Relaxed structures from a DFT study of Al substituting for Ir at the metastable form of the coincidence interface of IrAl(110) with O-terminated α-quartz SiO2(0001)

They can include metastable forms and reference structures, such as a clean host or a free molecule. Learned potentials proposed many of the starting structures, and made any amorphous part.

A periodic cell (64 Al and 64 Ir atoms), relaxed in r2SCAN:
128
Lattice="11.9744 0 0 0 11.9744 0 0 0 11.9744" pbc="T T T"
Ir 0 0 0.001
Ir 2.993 0 0
Ir 5.987 0 0.001
Ir 8.981 0 0.001
Ir 0 2.994 0
Ir 2.993 2.994 0.001
Ir 5.987 2.994 0
Ir 8.98 2.994 0.001
Ir 0 5.987 0
Ir 2.993 5.987 0
Ir 5.987 5.987 0.001
Ir 8.98 5.987 0
Ir 0 8.981 0
Ir 2.993 8.981 0
Ir 5.987 8.981 0.001
Ir 8.981 8.981 0
Al 1.497 1.497 1.497
Al 4.49 1.497 1.497
Al 7.484 1.497 1.497
Al 10.477 1.497 1.497
Al 1.496 4.49 1.497
Al 4.49 4.49 1.497
Al 7.484 4.49 1.497
Al 10.477 4.49 1.497
Al 1.496 7.484 1.497
Al 4.49 7.484 1.497
Al 7.484 7.484 1.497
Al 10.477 7.484 1.497
Al 1.496 10.478 1.497
Al 4.49 10.478 1.497
Al 7.484 10.478 1.497
Al 10.477 10.478 1.497
Ir 0 0 2.994
Ir 2.993 0 2.994
Ir 5.987 0 2.994
Ir 8.981 0 2.994
Ir 0 2.994 2.994
Ir 2.993 2.994 2.994
Ir 5.987 2.994 2.994
Ir 8.98 2.994 2.994
Ir 0 5.987 2.994
Ir 2.993 5.987 2.994
Ir 5.987 5.987 2.994
Ir 8.981 5.987 2.994
Ir 0 8.981 2.994
Ir 2.993 8.981 2.994
Ir 5.987 8.981 2.994
Ir 8.98 8.981 2.994
Al 1.496 1.497 4.491
Al 4.49 1.497 4.491
Al 7.484 1.497 4.491
Al 10.477 1.497 4.491
Al 1.496 4.49 4.491
Al 4.49 4.49 4.491
Al 7.484 4.49 4.491
Al 10.477 4.49 4.491
Al 1.496 7.484 4.491
Al 4.49 7.484 4.491
Al 7.484 7.484 4.491
Al 10.477 7.484 4.491
Al 1.496 10.478 4.491
Al 4.49 10.478 4.491
Al 7.484 10.478 4.491
Al 10.477 10.478 4.491
Ir 0 0 5.988
Ir 2.993 0 5.988
Ir 5.987 0 5.988
Ir 8.981 0 5.988
Ir 0 2.994 5.988
Ir 2.993 2.994 5.988
Ir 5.987 2.994 5.988
Ir 8.98 2.994 5.988
Ir 0 5.987 5.988
Ir 2.993 5.987 5.988
Ir 5.987 5.987 5.988
Ir 8.98 5.987 5.988
Ir 0 8.981 5.988
Ir 2.993 8.981 5.988
Ir 5.987 8.981 5.988
Ir 8.98 8.981 5.988
Al 1.496 1.497 7.484
Al 4.49 1.497 7.484
Al 7.484 1.497 7.484
Al 10.477 1.497 7.484
Al 1.496 4.49 7.484
Al 4.49 4.49 7.485
Al 7.484 4.49 7.484
Al 10.477 4.49 7.484
Al 1.496 7.484 7.484
Al 4.49 7.484 7.485
Al 7.484 7.484 7.484
Al 10.477 7.484 7.484
Al 1.496 10.478 7.484
Al 4.49 10.478 7.484
Al 7.484 10.478 7.484
Al 10.477 10.478 7.484
Ir 0 0 8.981
Ir 2.993 0 8.981
Ir 5.987 0 8.981
Ir 8.98 0 8.981
Ir 0 2.994 8.981
Ir 2.993 2.994 8.981
Ir 5.987 2.994 8.981
Ir 8.98 2.994 8.981
Ir 0 5.987 8.981
Ir 2.993 5.987 8.981
Ir 5.987 5.987 8.981
Ir 8.98 5.987 8.981
Ir 0 8.981 8.981
Ir 2.993 8.981 8.981
Ir 5.987 8.981 8.981
Ir 8.98 8.981 8.981
Al 1.496 1.497 10.478
Al 4.49 1.497 10.478
Al 7.484 1.497 10.478
Al 10.477 1.497 10.478
Al 1.496 4.49 10.478
Al 4.49 4.49 10.478
Al 7.484 4.49 10.478
Al 10.477 4.49 10.478
Al 1.496 7.484 10.478
Al 4.49 7.484 10.478
Al 7.484 7.484 10.478
Al 10.477 7.484 10.478
Al 1.496 10.478 10.478
Al 4.49 10.478 10.478
Al 7.484 10.478 10.478
Al 10.477 10.478 10.478

A periodic cell (65 Al and 63 Ir atoms), relaxed in r2SCAN:
128
Lattice="11.9744 0 0 0 11.9744 0 0 0 11.9744" pbc="T T T"
Al -0.001 0.001 0.001
Ir 2.942 0.001 0.001
Ir 5.986 0 0.001
Ir 9.03 0 0.001
Ir 11.973 2.944 0.001
Ir 2.999 3.001 0.001
Ir 5.986 2.993 0.001
Ir 8.973 3.001 0.001
Ir 2.991 5.987 0.001
Ir 5.986 5.987 0.001
Ir 8.98 5.988 0.001
Ir 11.973 5.988 0.001
Ir 2.999 8.974 0
Ir 5.986 8.982 0
Ir 8.972 8.974 0.001
Ir 11.973 9.032 0
Al 1.523 1.525 1.525
Al 4.487 1.492 1.492
Al 7.485 1.492 1.492
Al 10.449 1.525 1.525
Al 1.49 4.489 1.492
Al 4.49 4.492 1.498
Al 7.482 4.492 1.498
Al 10.481 4.489 1.492
Al 1.49 7.486 1.492
Al 4.49 7.483 1.498
Al 7.481 7.483 1.498
Al 10.481 7.485 1.492
Al 1.523 10.449 1.525
Al 10.448 10.449 1.525
Al 4.487 10.482 1.492
Al 7.484 10.482 1.492
Ir 11.973 0 2.944
Ir 2.999 0 3.001
Ir 5.986 0 2.993
Ir 8.972 0 3.002
Ir 2.999 3 3.001
Ir 5.986 2.993 2.994
Ir 8.973 3 3.001
Ir 11.973 3.001 3.001
Ir 2.992 5.987 2.994
Ir 5.986 5.987 2.994
Ir 8.98 5.987 2.994
Ir 11.973 5.987 2.993
Ir 2.999 8.975 3.001
Ir 5.986 8.981 2.994
Ir 8.972 8.975 3.001
Ir 11.973 8.974 3.001
Al 1.49 1.492 4.489
Al 4.49 1.498 4.492
Al 7.481 1.498 4.492
Al 10.481 1.492 4.489
Al 1.495 4.492 4.492
Al 4.491 4.493 4.493
Al 7.481 4.493 4.493
Al 10.476 4.492 4.492
Al 1.495 7.483 4.492
Al 4.491 7.482 4.493
Al 7.481 7.482 4.493
Al 10.476 7.483 4.492
Al 1.49 10.482 4.489
Al 4.49 10.477 4.492
Al 7.481 10.477 4.492
Al 10.481 10.482 4.489
Ir 2.991 0 5.987
Ir 5.986 0 5.988
Ir 8.98 0 5.988
Ir 11.973 0 5.988
Ir 2.992 2.993 5.988
Ir 5.986 2.994 5.988
Ir 8.98 2.993 5.988
Ir 11.973 2.993 5.988
Ir 2.992 5.987 5.988
Ir 5.986 5.987 5.988
Ir 8.979 5.987 5.988
Ir 11.973 5.987 5.988
Ir 2.992 8.981 5.988
Ir 5.986 8.981 5.988
Ir 8.979 8.981 5.988
Ir 11.973 8.982 5.987
Al 1.49 1.492 7.486
Al 4.49 1.498 7.483
Al 7.481 1.498 7.483
Al 10.481 1.492 7.486
Al 1.495 4.492 7.483
Al 4.491 4.492 7.483
Al 7.481 4.492 7.483
Al 10.476 4.492 7.483
Al 1.495 7.483 7.483
Al 4.491 7.482 7.483
Al 7.481 7.482 7.482
Al 10.476 7.483 7.483
Al 1.49 10.482 7.486
Al 4.49 10.477 7.483
Al 7.481 10.477 7.483
Al 10.481 10.482 7.486
Ir 2.999 0 8.974
Ir 5.986 0 8.983
Ir 8.972 0 8.975
Ir 11.973 0 9.032
Ir 2.999 3 8.975
Ir 5.986 2.993 8.982
Ir 8.973 2.999 8.975
Ir 11.973 3.001 8.975
Ir 2.992 5.987 8.982
Ir 5.986 5.987 8.982
Ir 8.98 5.987 8.982
Ir 11.973 5.987 8.982
Ir 2.999 8.975 8.975
Ir 5.986 8.981 8.982
Ir 8.972 8.975 8.975
Ir 11.973 8.974 8.974
Al 1.523 1.525 10.451
Al 4.487 1.492 10.483
Al 7.484 1.492 10.483
Al 10.449 1.526 10.451
Al 1.49 4.489 10.483
Al 4.49 4.492 10.478
Al 7.482 4.492 10.478
Al 10.481 4.489 10.483
Al 1.49 7.486 10.483
Al 4.49 7.483 10.478
Al 7.481 7.483 10.478
Al 10.481 7.486 10.483
Al 1.523 10.449 10.451
Al 10.448 10.449 10.45
Al 4.487 10.482 10.483
Al 7.484 10.482 10.483

A periodic cell (64 Al, 62 Ir, 72 O and 30 Si atoms), relaxed in r2SCAN with the first 38 atoms held:
228
Lattice="0 8.4671 0 -14.9678 0 0 -0.5957 -0.9874 24.3808" pbc="T T T"
Al -13.239 5.797 0.033
Ir -11.657 3.868 0.146
Al -4.309 5.951 0.081
Ir -5.744 3.912 0.221
Ir -14.895 3.961 0.208
Ir -8.651 4.042 0.193
Ir -2.749 4.044 0.239
Ir -8.664 8.09 0.151
Ir -14.698 8.233 0.214
Ir -11.919 8.235 0.2
Ir -2.847 8.153 0.22
Ir -5.692 8.268 0.215
Si -12.256 1.557 21.5
Si -9.775 5.786 21.554
Si -14.774 5.717 21.72
Si -7.332 1.705 21.752
Si -2.222 1.683 21.795
Si -4.748 5.97 21.777
O -13.635 0.93 21.986
O -1.036 4.882 22.315
O -11.019 5.281 22.415
O -5.954 1.797 22.627
O -8.52 5.962 22.594
O -3.39 6.124 22.657
O -8.517 1.455 22.835
O -11.308 1.643 22.833
O -3.344 1.231 22.923
O -0.981 1.627 22.895
O -5.862 5.511 22.922
O -13.757 5.891 22.994
Al -14.227 0.885 23.607
Al -2.142 5.131 23.638
Al -4.931 0.855 23.801
Al -7.631 5.021 23.814
Al -10.921 5.033 24.148
Al -10.831 0.613 24.221
Al -1.972 0.691 24.34
Al -7.91 0.736 24.374
Al -13.243 3.761 2.092
Al -10.244 3.787 2.135
Al -10.271 8.012 2.076
Al -1.272 8.017 2.15
Ir -14.774 1.71 2.203
Ir -11.748 1.668 2.184
Ir -8.779 1.66 2.153
Ir -5.78 1.686 2.216
Ir -2.788 1.675 2.195
Al -7.264 3.798 2.176
Al -4.27 3.777 2.197
Al -1.303 3.811 2.23
Ir -14.75 5.904 2.189
Ir -11.767 5.899 2.158
Ir -8.783 5.913 2.183
Ir -5.784 5.91 2.2
Ir -2.773 5.935 2.244
Al -13.282 8.039 2.216
Al -7.262 8.006 2.169
Al -4.28 8.039 2.227
Al -10.287 1.674 4.233
Al -13.276 5.912 4.241
Al -10.266 5.913 4.235
Al -13.26 1.685 4.251
Al -7.277 1.675 4.252
Al -4.277 1.681 4.279
Al -1.294 1.685 4.261
Ir -14.752 3.791 4.307
Ir -11.77 3.799 4.273
Ir -8.777 3.776 4.275
Ir -5.778 3.795 4.306
Ir -2.791 3.799 4.32
Al -7.289 5.916 4.251
Al -4.283 5.92 4.271
Al -1.276 5.923 4.285
Ir -14.769 8.039 4.31
Ir -11.768 8.011 4.28
Ir -8.784 8.033 4.276
Ir -5.784 8.022 4.308
Ir -2.776 8.03 4.328
Ir -8.773 5.899 6.345
Ir -14.766 1.669 6.394
Ir -11.77 1.668 6.355
Ir -8.787 1.674 6.355
Ir -5.778 1.666 6.373
Ir -2.785 1.686 6.393
Al -13.274 3.794 6.415
Al -10.28 3.787 6.398
Al -7.271 3.789 6.394
Al -4.29 3.793 6.441
Al -1.27 3.794 6.424
Ir -14.763 5.918 6.386
Ir -11.777 5.906 6.358
Ir -5.783 5.91 6.378
Ir -2.787 5.9 6.396
Al -13.273 8.025 6.439
Al -10.286 8.025 6.39
Al -7.286 8.025 6.413
Al -4.265 8.029 6.433
Al -1.301 8.033 6.473
Ir -11.759 3.791 8.441
Ir -8.765 3.792 8.439
Al -10.256 5.915 8.44
Ir -8.791 8.034 8.432
Al -13.248 1.697 8.49
Al -10.306 1.672 8.517
Al -7.283 1.685 8.478
Ir -14.778 3.811 8.488
Ir -5.787 3.794 8.46
Ir -2.77 3.795 8.488
Al -13.306 5.896 8.538
Al -7.294 5.904 8.518
Al -4.287 5.924 8.538
Al -1.294 5.941 8.546
Ir -14.747 8.024 8.53
Ir -11.769 8.023 8.483
Ir -5.792 8.029 8.462
Ir -2.821 8.04 8.505
Al -4.276 1.674 8.553
Al -1.316 1.663 8.563
Ir -14.72 1.666 10.491
Ir -8.817 1.658 10.507
Ir -5.798 1.688 10.535
Ir -11.737 5.816 10.454
Ir -8.805 5.937 10.529
Ir -5.859 5.859 10.546
Al -7.318 -0.397 10.619
Ir -11.762 1.739 10.588
Al -10.248 3.817 10.636
Ir -14.813 5.94 10.633
Ir -2.782 6.042 10.582
Ir -2.873 1.566 10.683
Al -4.193 3.86 10.658
Ir -13.241 -0.43 10.835
Ir -1.249 3.773 10.889
Al -7.339 3.617 11.18
Al -13.311 3.738 11.192
Al -10.438 7.893 11.161
Al -1.174 -0.368 11.334
Al -4.451 7.827 11.298
Al -4.569 1.615 12.633
Al -10.043 1.66 12.596
Al -7.282 5.877 12.551
Al -12.9 6.056 12.582
Al -1.94 5.252 12.8
Al -1.124 2.222 12.855
O -10.396 -0.057 13.024
O -7.582 4.153 13.023
O -13.148 4.266 13.008
O -4.843 -0.116 13.134
O -1.082 0.299 13.111
O -2.278 3.744 13.747
O -9.543 2.575 13.947
O -6.918 6.83 13.909
O -14.816 2.491 14.017
O -2.003 6.507 14
O -12.198 6.708 14.007
O -4.538 2.517 14.075
Si -5.865 -0.541 14.382
Si -13.796 3.64 14.413
Si -8.472 3.689 14.35
Si -11.183 7.873 14.391
Si -1.345 7.878 14.493
Si -3.528 3.521 14.789
O -6.677 0.763 14.881
O -9.226 5.008 14.889
O -11.963 0.678 14.994
O -14.545 4.923 15.059
O -4.308 4.887 15.143
O -2.26 0.44 15.353
O -12.651 3.132 15.448
O -10.045 7.413 15.447
O -7.431 3.193 15.481
O -15.049 7.465 15.451
O -4.964 7.394 15.607
Si -6.958 1.781 16.105
O -2.855 2.919 16.124
Si -9.509 6.038 16.104
Si -12.116 1.777 16.167
Si -14.592 6.081 16.185
Si -4.527 6.005 16.29
Si -2.253 1.493 16.581
O -10.68 2.003 16.872
O -13.145 6.281 16.859
O -8.145 6.293 16.929
O -5.61 1.999 16.968
O -8.135 1.217 17.056
O -0.772 1.731 17.134
O -10.637 5.448 17.1
O -3.152 6.259 17.071
O -13.162 1.258 17.293
O -0.656 5.599 17.347
O -5.648 5.535 17.351
O -3.245 0.957 17.733
Si -9.528 1.418 17.848
Si -12.026 5.714 17.88
Si -7.104 5.71 18.016
Si -14.52 1.438 18.143
Si -2.053 5.772 18.132
Si -4.702 1.477 18.196
O -9.928 -0.02 18.463
O -12.478 4.309 18.533
O -7.565 4.263 18.555
O -5.418 0.218 18.875
O -2.54 4.41 18.868
O -14.862 0.097 18.984
O -9.343 2.444 19.082
O -11.85 6.799 19.06
O -14.399 2.669 19.179
O -4.518 2.676 19.263
O -7.045 6.701 19.3
O -1.923 6.901 19.27
Si -10.847 -0.569 19.68
Si -8.483 3.636 19.727
Si -13.344 3.744 19.774
Si -3.549 3.761 19.947
Si -6.257 -0.553 19.996
Si -0.96 -0.524 20.024
O -11.643 0.668 20.306
O -9.444 4.751 20.352
O -14.143 4.964 20.449
O -4.514 4.864 20.635
O -7.272 0.456 20.726
O -1.938 0.608 20.652
O -12.414 3.046 20.885
O -7.535 3.068 20.917
O -9.977 7.23 20.855
O -2.669 3.05 21.111
O -5.213 7.354 21.112
O -15.19 7.196 21.235

A periodic cell (64 Al, 62 Ir, 72 O and 30 Si atoms), relaxed in r2SCAN with the first 38 atoms held:
228
Lattice="0 8.4671 0 -14.9678 0 0 -0.5957 -0.9874 24.3808" pbc="T T T"
Al -13.239 5.797 0.033
Ir -11.657 3.868 0.146
Al -4.309 5.951 0.081
Ir -5.744 3.912 0.221
Ir -14.895 3.961 0.208
Ir -8.651 4.042 0.193
Ir -2.749 4.044 0.239
Ir -8.664 8.09 0.151
Ir -14.698 8.233 0.214
Ir -11.919 8.235 0.2
Ir -2.847 8.153 0.22
Ir -5.692 8.268 0.215
Si -12.256 1.557 21.5
Si -9.775 5.786 21.554
Si -14.774 5.717 21.72
Si -7.332 1.705 21.752
Si -2.222 1.683 21.795
Si -4.748 5.97 21.777
O -13.635 0.93 21.986
O -1.036 4.882 22.315
O -11.019 5.281 22.415
O -5.954 1.797 22.627
O -8.52 5.962 22.594
O -3.39 6.124 22.657
O -8.517 1.455 22.835
O -11.308 1.643 22.833
O -3.344 1.231 22.923
O -0.981 1.627 22.895
O -5.862 5.511 22.922
O -13.757 5.891 22.994
Al -14.227 0.885 23.607
Al -2.142 5.131 23.638
Al -4.931 0.855 23.801
Al -7.631 5.021 23.814
Al -10.921 5.033 24.148
Al -10.831 0.613 24.221
Al -1.972 0.691 24.34
Al -7.91 0.736 24.374
Al -13.24 3.767 2.091
Al -10.239 3.796 2.134
Al -10.267 8.018 2.074
Al -1.272 8.023 2.147
Ir -14.771 1.715 2.199
Ir -11.744 1.674 2.183
Ir -8.776 1.666 2.153
Ir -5.777 1.692 2.217
Ir -2.786 1.682 2.195
Al -7.261 3.806 2.176
Al -4.269 3.785 2.197
Al -1.302 3.818 2.229
Ir -14.747 5.91 2.186
Ir -11.764 5.906 2.154
Ir -8.779 5.921 2.181
Ir -5.781 5.918 2.2
Ir -2.77 5.941 2.243
Al -13.278 8.046 2.212
Al -7.258 8.014 2.168
Al -4.279 8.046 2.226
Al -13.255 1.698 4.247
Al -10.281 1.688 4.232
Al -13.27 5.92 4.237
Al -10.262 5.923 4.23
Al -7.27 1.69 4.252
Al -4.275 1.693 4.28
Al -1.289 1.697 4.258
Ir -14.748 3.8 4.304
Ir -11.765 3.81 4.269
Ir -8.773 3.789 4.274
Ir -5.774 3.807 4.308
Ir -2.786 3.809 4.321
Al -7.286 5.925 4.251
Al -4.276 5.93 4.268
Al -1.269 5.931 4.282
Ir -14.764 8.049 4.303
Ir -11.764 8.023 4.275
Ir -8.776 8.045 4.274
Ir -5.779 8.033 4.311
Ir -2.77 8.042 4.326
Ir -8.776 5.911 6.344
Ir -14.757 1.682 6.389
Ir -11.769 1.687 6.354
Ir -8.78 1.695 6.355
Ir -5.77 1.686 6.38
Ir -2.776 1.699 6.392
Al -13.261 3.81 6.41
Al -10.281 3.805 6.4
Al -7.268 3.805 6.397
Al -4.281 3.807 6.445
Al -1.268 3.81 6.424
Ir -14.752 5.931 6.384
Ir -11.774 5.924 6.355
Ir -5.769 5.92 6.378
Ir -2.772 5.919 6.396
Al -13.267 8.04 6.422
Al -10.27 8.043 6.369
Al -7.278 8.044 6.414
Al -4.255 8.046 6.432
Al -1.293 8.046 6.459
Ir -11.756 8.052 8.436
Ir -8.805 8.052 8.424
Al -13.253 1.713 8.515
Al -10.291 1.701 8.504
Al -7.285 1.685 8.475
Al -4.26 1.696 8.548
Ir -14.759 3.834 8.472
Ir -11.763 3.825 8.453
Ir -8.743 3.825 8.48
Ir -5.816 3.819 8.51
Ir -2.761 3.817 8.493
Al -10.272 5.936 8.456
Al -4.254 5.945 8.515
Al -7.283 5.957 8.476
Ir -14.736 8.038 8.501
Ir -5.764 8.053 8.457
Ir -2.788 8.062 8.505
Al -1.306 1.683 8.556
Al -13.298 5.923 8.567
Al -1.263 5.957 8.573
Ir -14.771 1.639 10.51
Ir -8.832 1.606 10.501
Ir -5.772 1.664 10.517
Ir -11.762 5.926 10.511
Ir -8.774 6.024 10.489
Ir -5.81 5.968 10.483
Al -7.287 -0.377 10.641
Ir -11.728 1.73 10.567
Al -10.197 3.879 10.646
Ir -2.759 6.042 10.583
Al -13.196 -0.36 10.671
Ir -2.847 1.639 10.684
Al -4.257 3.894 10.665
Ir -14.753 6.032 10.718
Ir -7.327 3.761 10.877
Ir -1.226 3.825 10.899
Al -13.352 3.676 11.183
Al -10.318 7.895 11.217
Al -4.398 7.87 11.308
Al -1.281 -0.362 11.352
Al -7.24 5.761 12.52
Al -4.554 1.632 12.632
Al -10.164 1.667 12.593
Al -12.875 5.884 12.643
Al -1.116 2.217 12.848
Al -1.889 5.264 12.818
O -13.109 4.131 13.037
O -10.41 -0.071 13.051
O -4.807 -0.101 13.133
O -1.104 0.288 13.119
O -7.568 4.118 13.1
O -2.275 3.746 13.733
O -6.869 6.803 13.822
O -9.595 2.563 13.925
O -2.015 6.501 14.028
O -12.255 6.722 13.997
O -14.855 2.454 14.071
O -4.533 2.517 14.081
Si -5.855 -0.56 14.352
Si -13.807 3.58 14.45
Si -8.504 3.65 14.357
Si -11.205 7.852 14.406
Si -1.347 7.872 14.508
Si -3.516 3.521 14.786
O -6.689 0.727 14.865
O -9.271 4.961 14.917
O -11.979 0.659 15.014
O -14.523 4.916 15.035
O -4.3 4.88 15.148
O -2.254 0.428 15.377
O -15.039 7.455 15.448
O -12.675 3.1 15.506
O -7.502 3.133 15.518
O -10.079 7.371 15.459
O -4.969 7.381 15.592
Si -6.968 1.731 16.104
O -2.832 2.92 16.116
Si -9.522 6.004 16.119
Si -12.109 1.746 16.201
Si -14.586 6.067 16.175
Si -4.526 6.002 16.287
Si -2.237 1.497 16.588
O -10.659 1.976 16.873
O -13.141 6.263 16.857
O -8.145 6.278 16.917
O -5.608 1.967 16.95
O -8.117 1.143 17.08
O -0.749 1.728 17.135
O -10.632 5.435 17.144
O -3.154 6.265 17.073
O -13.139 1.226 17.34
O -0.659 5.582 17.328
O -5.646 5.534 17.35
O -3.229 0.977 17.747
Si -9.512 1.389 17.856
Si -12.034 5.704 17.897
Si -7.104 5.709 18.011
Si -2.052 5.764 18.124
Si -14.514 1.424 18.16
Si -4.7 1.477 18.19
O -9.94 -0.041 18.47
O -12.491 4.296 18.538
O -7.562 4.265 18.561
O -5.401 0.215 18.88
O -2.543 4.402 18.858
O -14.868 0.085 18.993
O -9.325 2.429 19.079
O -11.874 6.792 19.077
O -14.404 2.655 19.198
O -4.535 2.687 19.25
O -7.047 6.709 19.29
O -1.916 6.884 19.27
Si -10.861 -0.578 19.686
Si -8.482 3.633 19.727
Si -13.351 3.737 19.783
Si -3.554 3.759 19.939
Si -6.255 -0.551 19.992
Si -0.968 -0.533 20.03
O -11.646 0.67 20.305
O -9.447 4.747 20.352
O -14.148 4.963 20.448
O -4.511 4.865 20.635
O -7.269 0.46 20.721
O -1.946 0.599 20.657
O -12.415 3.049 20.894
O -7.536 3.071 20.923
O -9.985 7.23 20.86
O -2.673 3.044 21.101
O -5.218 7.352 21.114
O -15.194 7.196 21.244

A periodic cell (64 Al, 62 Ir, 72 O and 30 Si atoms), relaxed in r2SCAN with the first 38 atoms held:
228
Lattice="0 8.4671 0 -14.9678 0 0 -0.5957 -0.9874 24.3808" pbc="T T T"
Al -13.239 5.797 0.033
Ir -11.657 3.868 0.146
Al -4.309 5.951 0.081
Ir -5.744 3.912 0.221
Ir -14.895 3.961 0.208
Ir -8.651 4.042 0.193
Ir -2.749 4.044 0.239
Ir -8.664 8.09 0.151
Ir -14.698 8.233 0.214
Ir -11.919 8.235 0.2
Ir -2.847 8.153 0.22
Ir -5.692 8.268 0.215
Si -12.256 1.557 21.5
Si -9.775 5.786 21.554
Si -14.774 5.717 21.72
Si -7.332 1.705 21.752
Si -2.222 1.683 21.795
Si -4.748 5.97 21.777
O -13.635 0.93 21.986
O -1.036 4.882 22.315
O -11.019 5.281 22.415
O -5.954 1.797 22.627
O -8.52 5.962 22.594
O -3.39 6.124 22.657
O -8.517 1.455 22.835
O -11.308 1.643 22.833
O -3.344 1.231 22.923
O -0.981 1.627 22.895
O -5.862 5.511 22.922
O -13.757 5.891 22.994
Al -14.227 0.885 23.607
Al -2.142 5.131 23.638
Al -4.931 0.855 23.801
Al -7.631 5.021 23.814
Al -10.921 5.033 24.148
Al -10.831 0.613 24.221
Al -1.972 0.691 24.34
Al -7.91 0.736 24.374
Al -13.239 3.76 2.09
Al -10.236 3.788 2.132
Al -10.265 8.012 2.075
Al -1.27 8.018 2.149
Ir -14.77 1.711 2.199
Ir -11.741 1.668 2.182
Ir -8.772 1.66 2.154
Ir -5.773 1.685 2.218
Ir -2.783 1.677 2.198
Al -7.259 3.799 2.174
Al -4.267 3.778 2.197
Al -1.3 3.811 2.229
Ir -14.746 5.904 2.187
Ir -11.762 5.9 2.154
Ir -8.775 5.916 2.18
Ir -5.778 5.913 2.2
Ir -2.768 5.935 2.244
Al -13.277 8.04 2.214
Al -7.257 8.007 2.17
Al -4.275 8.04 2.228
Al -13.252 1.684 4.245
Al -10.274 1.674 4.23
Al -13.266 5.911 4.234
Al -10.255 5.914 4.227
Al -7.28 5.917 4.25
Al -7.265 1.677 4.254
Al -4.27 1.681 4.284
Al -1.285 1.685 4.261
Ir -14.744 3.791 4.303
Ir -11.759 3.797 4.266
Ir -8.766 3.777 4.272
Ir -5.77 3.797 4.305
Ir -2.783 3.798 4.323
Al -4.273 5.922 4.269
Al -1.267 5.923 4.282
Ir -14.76 8.038 4.303
Ir -11.757 8.011 4.275
Ir -8.772 8.033 4.278
Ir -5.773 8.023 4.313
Ir -2.766 8.032 4.333
Ir -11.756 1.665 6.346
Ir -11.763 5.904 6.348
Ir -8.767 5.895 6.342
Ir -14.753 1.671 6.383
Ir -8.772 1.677 6.356
Ir -5.763 1.673 6.385
Ir -2.772 1.691 6.407
Al -13.25 3.792 6.402
Al -10.266 3.785 6.391
Al -7.26 3.788 6.394
Al -4.29 3.792 6.434
Al -1.264 3.794 6.425
Ir -14.749 5.917 6.379
Ir -5.765 5.908 6.378
Ir -2.769 5.9 6.401
Al -13.257 8.025 6.427
Al -10.273 8.026 6.388
Al -7.269 8.031 6.416
Al -4.248 8.034 6.438
Al -1.28 8.034 6.467
Ir -11.726 3.781 8.435
Al -10.258 5.917 8.443
Ir -8.786 8.035 8.424
Al -13.222 1.704 8.487
Al -10.285 1.67 8.509
Al -7.264 1.671 8.487
Ir -14.763 3.798 8.459
Ir -8.724 3.8 8.471
Ir -5.803 3.805 8.512
Ir -2.79 3.797 8.499
Al -13.27 5.891 8.518
Al -7.278 5.936 8.481
Al -4.261 5.936 8.525
Ir -14.727 8.044 8.515
Ir -11.768 8.026 8.475
Ir -5.749 8.037 8.467
Ir -2.767 8.037 8.511
Al -4.248 1.667 8.581
Al -1.292 1.667 8.572
Al -1.249 5.938 8.558
Ir -8.825 1.567 10.507
Ir -5.755 1.644 10.541
Ir -14.701 1.741 10.53
Ir -11.737 5.784 10.469
Ir -8.784 6.032 10.491
Ir -5.822 5.96 10.492
Al -7.28 -0.395 10.649
Ir -11.736 1.719 10.588
Al -1.315 3.8 10.634
Ir -14.687 5.814 10.593
Ir -2.752 5.979 10.61
Ir -2.782 1.642 10.742
Al -10.12 3.834 10.661
Al -4.327 3.858 10.686
Ir -7.351 3.754 10.887
Ir -13.197 8.025 10.869
Al -10.462 7.859 11.227
Al -1.061 7.972 11.21
Al -13.194 3.687 11.266
Al -4.377 7.87 11.291
Al -7.234 5.764 12.53
Al -10.101 1.635 12.603
Al -12.949 6.036 12.597
Al -4.451 1.63 12.669
Al -0.74 1.758 12.724
Al -2.42 5.562 12.909
O -10.413 -0.087 13.063
O -4.801 -0.099 13.134
O -0.878 0.004 13.116
O -7.576 4.126 13.109
O -13.184 4.24 13.066
O -2.497 4.002 13.616
O -6.867 6.822 13.82
O -9.605 2.576 13.931
O -12.246 6.698 14.019
O -14.918 2.497 14.057
O -4.541 2.493 14.132
O -2.307 6.649 14.222
Si -5.863 -0.531 14.354
Si -8.518 3.669 14.366
Si -11.223 7.851 14.419
Si -13.866 3.629 14.457
Si -1.378 -0.585 14.582
Si -3.58 3.608 14.75
O -6.714 0.751 14.853
O -9.284 4.986 14.912
O -12.008 0.663 15.007
O -14.609 4.905 15.111
O -4.466 4.898 15.166
O -2.161 0.654 15.259
O -12.725 3.099 15.485
O -7.525 3.156 15.533
O -10.098 7.392 15.485
O -15.139 7.421 15.57
O -4.996 7.431 15.621
Si -6.996 1.745 16.101
O -2.786 3.086 16.062
Si -9.541 6.016 16.127
Si -12.146 1.755 16.191
Si -14.635 6.036 16.262
Si -4.568 6.037 16.304
Si -2.217 1.656 16.53
O -10.698 1.985 16.872
O -13.171 6.251 16.892
O -8.168 6.283 16.933
O -5.651 1.982 16.967
O -8.155 1.146 17.059
O -0.753 1.85 17.148
O -10.654 5.429 17.14
O -3.163 6.251 17.054
O -13.174 1.227 17.329
O -0.674 5.547 17.436
O -5.657 5.595 17.408
O -3.233 1.059 17.638
Si -9.542 1.395 17.846
Si -12.046 5.691 17.911
Si -7.129 5.728 18.035
Si -14.541 1.438 18.161
Si -4.703 1.471 18.165
Si -2.105 5.749 18.15
O -9.962 -0.036 18.464
O -12.499 4.278 18.542
O -7.568 4.275 18.574
O -5.356 0.17 18.843
O -14.946 0.075 18.935
O -2.607 4.384 18.86
O -9.338 2.435 19.069
O -11.874 6.775 19.093
O -14.39 2.618 19.25
O -4.554 2.637 19.279
O -7.085 6.73 19.313
O -1.993 6.874 19.299
Si -10.866 -0.582 19.689
Si -8.494 3.632 19.728
Si -13.345 3.725 19.799
Si -6.237 -0.547 19.977
Si -1.004 -0.546 20.015
Si -3.591 3.734 19.955
O -11.656 0.665 20.305
O -9.46 4.748 20.35
O -14.143 4.952 20.459
O -7.236 0.485 20.697
O -1.957 0.599 20.658
O -4.543 4.841 20.652
O -12.396 3.055 20.907
O -7.556 3.074 20.932
O -9.982 7.234 20.863
O -2.68 3.045 21.11
O -5.208 7.35 21.104
O -15.194 7.189 21.212
